Relaxed structures: Mg3Ti on amorphous ZrO2

The learned potential PET-MAD made the oxide and the electrode by melting and quenching. DFT then relaxed the atoms toward forces of 0.1 eV/Å.

A periodic stack of oxide and electrode (Mg41O84Ti14Zr42), relaxed in r2SCAN:
181
Lattice="10.5 0 0 0 10.5 0 0 0 25.4924" pbc="T T T"
Zr 6.398 8.733 0.119
Zr 3.811 0.255 0.312
Zr 7.743 2.007 0.296
Zr 3.477 3.654 0.676
O 6.942 0.161 0.835
O 7.297 4.06 0.868
O 10.038 5.151 0.999
O 5.625 6.909 0.986
O 1.627 2.959 1.059
Zr 9.478 7.072 1.139
O 9.601 2.629 1.155
O 4.683 9.218 1.336
O 1.947 0.155 1.352
O 4.417 1.86 1.611
O 2.197 7.731 1.626
O 7.865 8.478 1.73
O 10.063 0.16 1.901
O 3.655 5.12 2.057
Zr 4.017 7.388 2.264
Zr 0.739 1.952 2.516
O 7.503 1.962 2.54
Zr 8.606 4.047 2.496
Zr 8.093 10.306 2.526
O 8.308 6.093 2.687
O 10.248 7.919 2.845
Zr 1.368 9.152 2.821
Zr 5.421 1.519 3.456
O 2.385 2.932 3.648
O 10.213 3.34 3.614
O 3.287 8.876 3.606
O 6.399 10.21 3.705
O 1.138 0.558 4.061
O 5.378 3.443 4.068
Zr 3.563 4.636 4.113
O 4.644 6.519 4.13
Zr 8.732 7.379 4.185
O 8.009 4.2 4.521
O 8.877 9.612 4.488
O 2.03 5.73 4.628
O 3.914 0.854 4.741
O 1.113 8.664 5.083
O 9.803 6.194 5.27
O 7.125 7.79 5.331
O 6.542 1.522 5.47
Zr 2.339 2.019 5.469
Zr 3.273 9.463 5.511
Zr 9.876 4.029 5.614
Zr 7.111 10.068 5.729
Zr 6.66 3.484 5.779
Zr 10.495 10.36 5.797
O 3.391 3.58 6.043
Zr 5.362 7.056 5.99
O 0.248 2.12 6.115
Zr 1.238 6.732 6.119
O 5.198 9.264 6.242
O 3.25 7.523 6.428
O 5.63 5.106 6.453
O 2.064 0.218 6.592
O 8.751 0.341 6.795
O 0.648 4.832 6.891
O 8.448 3.569 7.031
Mg 4.186 4.369 7.715
Mg 9.553 1.904 7.915
Mg 5.409 9.231 8.35
Mg 8.628 9.467 8.429
Ti 3.179 7.25 8.467
Mg 1.743 10.189 8.486
Mg 1.301 4.777 8.705
Mg 7.84 4.214 8.954
Mg 6.754 1.377 9.237
Mg 0.463 7.629 9.316
Mg 4.049 1.044 9.833
Mg 5.595 6.723 10.216
Ti 3.197 8.576 10.362
Mg 1.506 2.274 10.509
Mg 4.994 3.753 10.503
Mg 10.433 10.191 10.766
Mg 8.864 2.163 11.086
Mg 2.805 5.662 11.1
Mg 8.543 7.556 11.45
Mg 5.914 9.561 11.362
Mg 7.54 4.716 12.085
Mg 0.18 4.336 12.211
Ti 2.996 10.491 12.231
Mg 5.936 1.784 12.301
Mg 0.874 8.037 12.448
Ti 4.002 8.02 12.819
Ti 3.024 2.862 13.033
Mg 0.496 1.129 13.215
Mg 8.242 10.29 13.17
Mg 4.966 5.083 13.319
Mg 2.127 5.886 13.942
Mg 6.847 7.635 14.065
Mg 8.49 2.776 14.273
Ti 4.849 10.007 14.291
Mg 9.441 5.782 14.488
Ti 1.04 3.366 14.901
Mg 2.019 9.063 14.902
Ti 5.408 2.216 15.048
Ti 2.838 1.314 15.263
Mg 9.515 8.573 15.555
Mg 4.42 7.294 15.729
Mg 6.7 4.823 15.791
Mg 7.2 0.113 15.893
Mg 3.621 4.282 15.877
Mg 10.196 1.072 16.079
Mg 1.172 6.505 16.591
Ti 10.013 4.046 16.856
Ti 7.764 2.504 17.247
Ti 6.934 8.092 17.196
Mg 4.4 10.102 17.201
Ti 8.543 6.18 17.516
Mg 2.158 2.621 17.626
Mg 1.472 9.881 17.783
Ti 5.158 2.529 17.889
Mg 5.32 5.729 18.291
O 0.752 3.735 18.514
O 1.694 6.813 18.49
O 5.028 0.743 18.921
O 7.327 8.8 18.925
O 3.033 9.404 19.025
O 0.267 0.286 19.144
Zr 6.976 0.271 19.101
O 9.459 7.034 19.056
O 8.186 1.881 19.232
Zr 0.209 5.515 19.383
O 2.661 2.207 19.538
Zr 10.152 2.281 19.475
O 5.27 3.63 19.511
Zr 7.359 3.873 19.626
Zr 2.864 7.435 19.903
O 4.327 6.017 20.035
Zr 3.517 0.488 20.306
Zr 7.841 7.286 20.304
Zr 3.366 3.923 20.476
O 9.453 4.082 20.589
O 1.879 5.517 20.729
O 6.936 5.487 20.91
O 1.344 8.407 20.948
Zr 10.489 9.976 20.972
O 6.045 7.939 21.19
O 9.659 1.328 21.442
O 8.897 8.875 21.357
O 6.81 0.265 21.481
O 1.844 0.377 21.648
O 4.182 2.04 21.759
O 3.981 9.605 21.784
O 7.249 2.912 21.855
O 1.875 3.403 22.012
Zr 5.347 6.251 22.123
O 8.824 6.55 22.177
O 4.122 4.596 22.338
O 3.316 7.101 22.334
Zr 8.597 4.53 22.471
Zr 5.869 9.366 22.596
Zr 8.151 1.228 22.784
Zr 2.186 8.797 22.812
Zr 1.907 5.462 22.893
Zr 2.298 1.795 23.041
O 0.109 9.686 23.144
Zr 5.385 3.07 23.173
O 10.482 4.82 23.331
O 6.646 4.908 23.313
O 0.965 7.239 23.413
Zr 9.318 8.055 23.425
O 5.72 7.347 23.836
O 7.611 9.26 23.78
O 6.54 1.75 24.13
O 8.765 3.185 24.092
O 0.783 1.882 24.32
O 5.055 9.886 24.412
O 2.336 10.181 24.36
O 3.759 2.044 24.481
O 8.994 0.74 24.699
O 2.199 4.541 24.696
O 4.966 4.247 24.949
O 8.157 6.855 25.01
Zr 0.173 3.738 25.1
Zr 0.314 10.494 25.224
Zr 6.49 5.573 25.264
O 10.184 8.548 25.412

A periodic stack of oxide and electrode (Mg41O84Ti14Zr42), relaxed in r2SCAN:
181
Lattice="10.5 0 0 0 10.5 0 0 0 25.8503" pbc="T T T"
O 9.12 4.095 0.048
Zr 6.893 5.901 0.033
Zr 8.501 9.108 0.008
Zr 1.991 5.26 0.244
Zr 4.094 8.118 0.19
Zr 8.095 2.259 0.274
O 0.882 0.544 0.402
O 6.232 1.423 0.737
Zr 2.33 1.99 0.699
O 5.119 6.353 0.848
O 8.728 0.419 0.963
O 6.804 4.023 1.068
O 6.945 8.742 1.289
O 2.668 6.909 1.376
O 8.296 6.358 1.506
Zr 5.11 3.199 1.741
O 2.637 3.871 1.714
O 0.446 5.637 1.761
O 9.709 8.717 1.806
O 3.803 0.984 1.86
Zr 5.696 10.362 2.04
Zr 9.189 4.63 2.21
Zr 10.309 0.318 2.258
O 8.945 2.553 2.27
O 4.394 8.692 2.356
O 1.379 1.653 2.608
Zr 0.856 7.471 2.665
O 1.429 9.449 2.926
Zr 4.352 6.587 2.972
Zr 7.888 7.934 2.99
O 5.848 1.954 3.131
O 6.385 6.597 3.243
O 4.616 4.497 3.284
O 7.046 9.823 3.523
Zr 2.791 0.408 3.599
O 0.019 3.884 3.841
Zr 1.985 4.026 3.809
O 2.275 6.29 3.859
O 9.733 7.227 3.938
O 7.922 4.451 3.995
O 9.758 0.729 4.186
O 3.146 2.405 4.285
Zr 8.76 2.557 4.494
O 4.562 0.224 4.76
Zr 5.118 2.46 4.977
Zr 6.638 5.736 5.148
O 4.622 6.634 5.066
O 7.439 7.871 5.125
O 1.947 0.096 5.447
O 7.108 1.534 5.401
Zr 6.928 9.976 5.577
O 2.38 4.458 5.812
O 5.849 4.069 5.991
Zr 2.767 6.491 6.005
Zr 9.356 7.493 6.056
Zr 0.104 0.512 6.228
O 0.88 7.246 6.197
O 9.696 2.366 6.272
O 8.926 9.638 6.251
O 8.245 5.889 6.532
Zr 3.623 10.457 6.754
O 4.259 2.031 6.881
O 3.2 8.374 6.973
O 5.559 9.623 6.977
Mg 2.5 3.095 7.311
Mg 5.508 3.491 7.933
Mg 1.338 8.371 7.877
Mg 4.884 8.022 8.103
Mg 9.14 2.353 8.236
Mg 7.654 5.893 8.444
Mg 9.157 9.592 8.411
Mg 1.378 0.708 9.179
Mg 2.494 5.679 9.257
Mg 7.184 0.796 10.072
Ti 5.267 5.807 10.123
Mg 7.115 8.276 10.184
Mg 0.571 3.491 10.307
Mg 10.042 6.742 10.432
Mg 3.637 3.152 10.681
Mg 7.328 3.81 10.714
Mg 2.259 8.421 10.72
Mg 4.394 10.408 10.728
Mg 9.899 9.638 11.358
Ti 4.752 7.534 12.068
Mg 9.034 1.829 12.198
Mg 2.303 5.706 12.172
Ti 7.312 6.361 12.233
Mg 1.644 1.033 12.467
Mg 5.514 1.981 12.752
Mg 9.985 4.761 12.77
Ti 5.092 4.953 12.801
Ti 7.228 9.58 12.773
Ti 9.332 7.616 13.442
Mg 1.672 8.408 13.635
Ti 7.555 3.851 13.789
Mg 4.364 9.832 13.873
Ti 9.663 10.239 14.158
Mg 2.887 3.386 14.285
Ti 5.996 7.224 14.396
Ti 3.65 6.38 14.806
Mg 10.198 2.633 14.948
Mg 7.026 1.162 15.167
Ti 7.774 8.798 15.323
Mg 0.765 5.58 15.439
Ti 5.565 4.443 15.479
Mg 1.721 0.224 15.614
Mg 8.315 6.004 15.689
Ti 10.346 8.267 15.884
Mg 4.274 1.768 16.525
Mg 5.076 9.393 16.629
Mg 7.805 3.424 16.979
Mg 9.335 0.278 17.069
Ti 5.532 6.618 17.127
Mg 3.188 4.678 17.2
Mg 2.6 7.769 17.173
Mg 1.069 2.453 17.828
Mg 7.841 8.41 17.992
Mg 10.255 6.667 18.576
Mg 2.447 10.294 18.595
Zr 6.513 1.006 18.708
O 8.005 2.545 18.779
O 8.285 10.266 18.832
O 5.593 6.509 19.097
O 3.205 4.555 19.263
Zr 4.801 8.414 19.532
Zr 5.216 4.503 19.63
O 8.698 7.646 19.575
O 5.244 2.412 19.707
O 0.565 2.855 19.84
O 1.307 6.735 19.927
O 0.65 9.888 19.932
O 9.783 5.039 20.059
O 5.718 10.197 20.073
Zr 1.497 4.763 20.314
Zr 8.949 3.131 20.421
Zr 9.211 9.573 20.52
O 3.033 10.387 20.639
O 7.254 4.57 20.762
Zr 1.835 8.459 20.997
Zr 1.256 1.209 21.152
O 9.532 1.158 21.209
Zr 8.403 6.349 21.157
O 3.803 7.683 21.166
Zr 4.679 1.108 21.344
O 2.93 2.293 21.481
O 6.806 1.841 21.645
O 4.883 4.93 21.745
O 10.031 7.95 21.674
O 6.822 7.349 21.871
O 2.242 4.905 22.132
O 7.976 9.755 22.109
O 8.633 3.284 22.545
O 1.164 10.154 22.523
Zr 6.437 3.748 22.673
O 0.836 2.738 22.771
Zr 3.786 6.366 22.77
O 1.928 7.432 22.841
O 9.398 5.679 22.857
Zr 8.195 1.13 22.981
O 5.195 10.395 22.992
O 4.71 2.554 23.097
Zr 6.498 8.707 23.293
Zr 2.757 3.264 23.417
Zr 0.061 7.222 23.524
Zr 10.043 3.849 24.025
O 6.651 5.019 24.138
O 4.836 7.606 24.087
O 6.895 2.292 24.288
O 2.863 1.131 24.523
O 9.428 1.849 24.547
O 3.277 5.184 24.462
Zr 1.419 10.14 24.519
O 7.432 10.246 24.513
O 10.166 8.877 24.638
O 7.616 7.585 24.732
Zr 5.153 1.164 24.75
O 0.514 5.723 24.803
O 1.438 3.365 25.211
O 2.381 8.631 25.22
O 4.188 2.788 25.765
O 4.921 9.906 25.845

A periodic stack of oxide and electrode (Mg41O84Ti14Zr42), relaxed in r2SCAN:
181
Lattice="10.5 0 0 0 10.5 0 0 0 26.64" pbc="T T T"
Zr 8.832 8.454 0.203
Zr 3.873 6.692 0.301
Zr 6.96 5.182 0.429
O 2.651 10.485 0.436
Zr 9.88 3.507 0.535
O 1.154 2.233 0.619
O 4.891 8.552 0.583
O 8.512 1.84 0.729
O 2.114 7.727 0.943
O 0.081 9.984 1.118
Zr 6.43 1.724 1.167
O 7.411 7.235 1.175
O 0.8 4.54 1.474
O 5.256 5.792 1.501
O 9.92 7.355 1.529
O 3.25 3.487 1.639
O 6.285 3.621 1.799
O 7.94 9.674 1.781
O 8.477 4.827 1.945
O 5.223 0.357 2.002
Zr 2.066 9.409 2.068
Zr 1.109 6.326 2.222
Zr 6.068 8.861 2.305
Zr 9.413 0.627 2.469
O 9.927 2.627 2.692
Zr 1.687 2.728 2.732
O 3.151 6.145 2.677
Zr 4.534 4.438 2.906
Zr 8.476 6.711 3.043
O 7.505 1.494 3.148
O 1.33 0.643 3.232
O 3.882 9.044 3.186
Zr 7.902 3.521 3.475
O 6.447 7.371 3.634
O 10.332 6.108 3.724
O 1.467 8.115 3.719
O 3.656 2.352 3.853
O 1.579 4.106 4.116
Zr 4.439 0.508 4.179
O 5.97 3.636 4.196
O 6.301 9.9 4.245
O 9.466 0.222 4.458
O 8.016 5.27 4.524
Zr 3.448 7.162 4.549
O 8.772 7.905 4.736
O 4.312 5.303 4.807
Zr 7.57 0.808 5.315
Zr 0.906 0.283 5.407
O 8.257 2.823 5.443
Zr 0.174 7.308 5.384
O 2.991 10.478 5.499
Zr 6.808 8.026 5.636
O 5.532 1.451 5.704
O 2.019 6.407 5.74
Zr 4.89 3.488 5.921
O 4.705 8.129 5.857
O 0.915 2.185 6.05
Zr 1.344 4.259 6.067
O 10.133 5.523 6.369
O 0.658 9.012 6.416
Zr 8.203 4.693 6.489
O 7.504 9.682 6.566
O 7.251 6.542 6.929
O 3.14 3.926 6.959
Mg 3.918 9.597 7.044
O 6.241 4.168 7.151
Mg 10.497 1.92 7.857
Mg 8.574 10.058 8.171
Mg 0.988 9.116 8.486
Mg 6.16 5.758 8.55
Mg 3.061 4.602 8.872
Mg 10.192 4.495 9.315
Mg 3.914 7.888 9.432
Mg 8.04 2.345 9.521
Mg 5.902 10.463 9.644
Mg 9.235 7.35 9.981
Mg 3.03 0.408 10.399
Mg 5.166 2.835 10.534
Ti 1.504 6.595 10.699
Mg 0.306 1.483 11.204
Mg 6.461 7.885 11.202
Ti 4.298 5.697 11.292
Mg 8.465 10.076 11.327
Mg 7.384 4.965 11.461
Mg 2.482 3.549 11.758
Mg 10.164 4.182 12.376
Mg 3.809 8.533 12.367
Mg 0.872 9.105 12.448
Ti 5.525 0.57 12.498
Ti 7.792 2.195 12.457
Ti 1.861 6.176 12.74
Mg 9.261 6.995 13.017
Ti 2.848 1.099 13.224
Mg 5.381 3.475 13.298
Mg 5.792 6.478 13.79
Mg 9.857 0.855 13.924
Mg 7.413 9.244 13.932
Ti 3.235 4.961 14.483
Ti 8.491 3.649 14.626
Ti 6.736 1.486 14.838
Ti 1.273 2.975 14.769
Mg 2.404 7.906 15.046
Mg 4.661 9.855 15.045
Mg 0.392 5.654 15.296
Ti 3.77 2.188 15.565
Mg 9.938 8.703 15.619
Mg 1.677 0.215 15.763
Mg 7.954 6.459 15.897
Mg 5.812 4.269 16.161
Mg 4.623 7.002 16.732
Mg 9.203 1.29 16.794
Ti 2.76 4.301 16.919
Mg 6.99 9.404 17.106
Mg 5.548 1.569 17.635
Mg 0.013 3.926 17.756
Mg 1.632 6.991 17.882
Ti 3.614 9.755 17.921
Ti 2.425 1.889 18.173
Mg 0.675 9.9 18.439
Mg 7.044 6.768 18.753
O 10.425 4.282 19.839
O 4.226 9.45 19.755
O 1.552 6.68 20.018
O 10.214 9.132 19.986
O 2.648 2.394 20.062
Zr 1.991 4.362 20.115
O 7.433 5.308 20.082
O 5.698 7.268 20.223
O 3.811 5.362 20.269
Zr 3.421 7.583 20.271
Zr 3.076 0.494 20.696
O 8.544 2.274 20.919
O 7.609 10.38 20.918
Zr 5.974 9.209 21.001
Zr 9.662 0.317 21.087
Zr 8.897 4.321 21.075
Zr 5.606 5.388 21.096
Zr 0.354 7.716 21.362
O 2.156 9.151 21.429
O 5.111 0.654 21.465
O 6.35 3.681 21.937
O 0.662 1.37 21.993
Zr 6.868 1.633 21.962
O 9.636 6.231 22.017
O 4.437 8.303 22.212
O 1.994 4.112 22.315
O 10.003 9.214 22.48
O 6.979 8.397 22.693
O 1.775 7.042 22.905
O 9.406 3.776 23.021
O 4.934 5.78 22.976
O 8.3 0.629 23.273
Zr 0.741 2.858 23.372
Zr 2.779 8.77 23.473
O 7.426 5.63 23.805
Zr 8.55 9.089 23.839
O 6.437 2.128 23.88
Zr 2.675 5.439 23.974
Zr 5.965 4.142 24.102
Zr 5.705 7.53 24.127
Zr 9.434 5.656 24.168
O 3.98 3.818 24.442
O 0.842 4.76 24.547
O 4.55 9.516 24.478
O 1.529 9.798 24.615
O 1.977 1.963 24.808
O 3.564 7.236 24.794
O 9.591 7.587 24.933
Zr 7.991 1.552 25.142
O 9.961 2.266 25.25
O 7.181 8.352 25.299
O 5.637 5.941 25.638
O 9.209 10.206 25.551
Zr 0.758 0.534 25.928
O 6.942 3.429 25.898
O 8.994 5.015 26.099
O 6.584 0.459 26.177
Zr 3.003 3.081 26.22
O 2.831 5.169 26.179
Zr 4.562 10.351 26.249
O 4.581 1.934 26.554
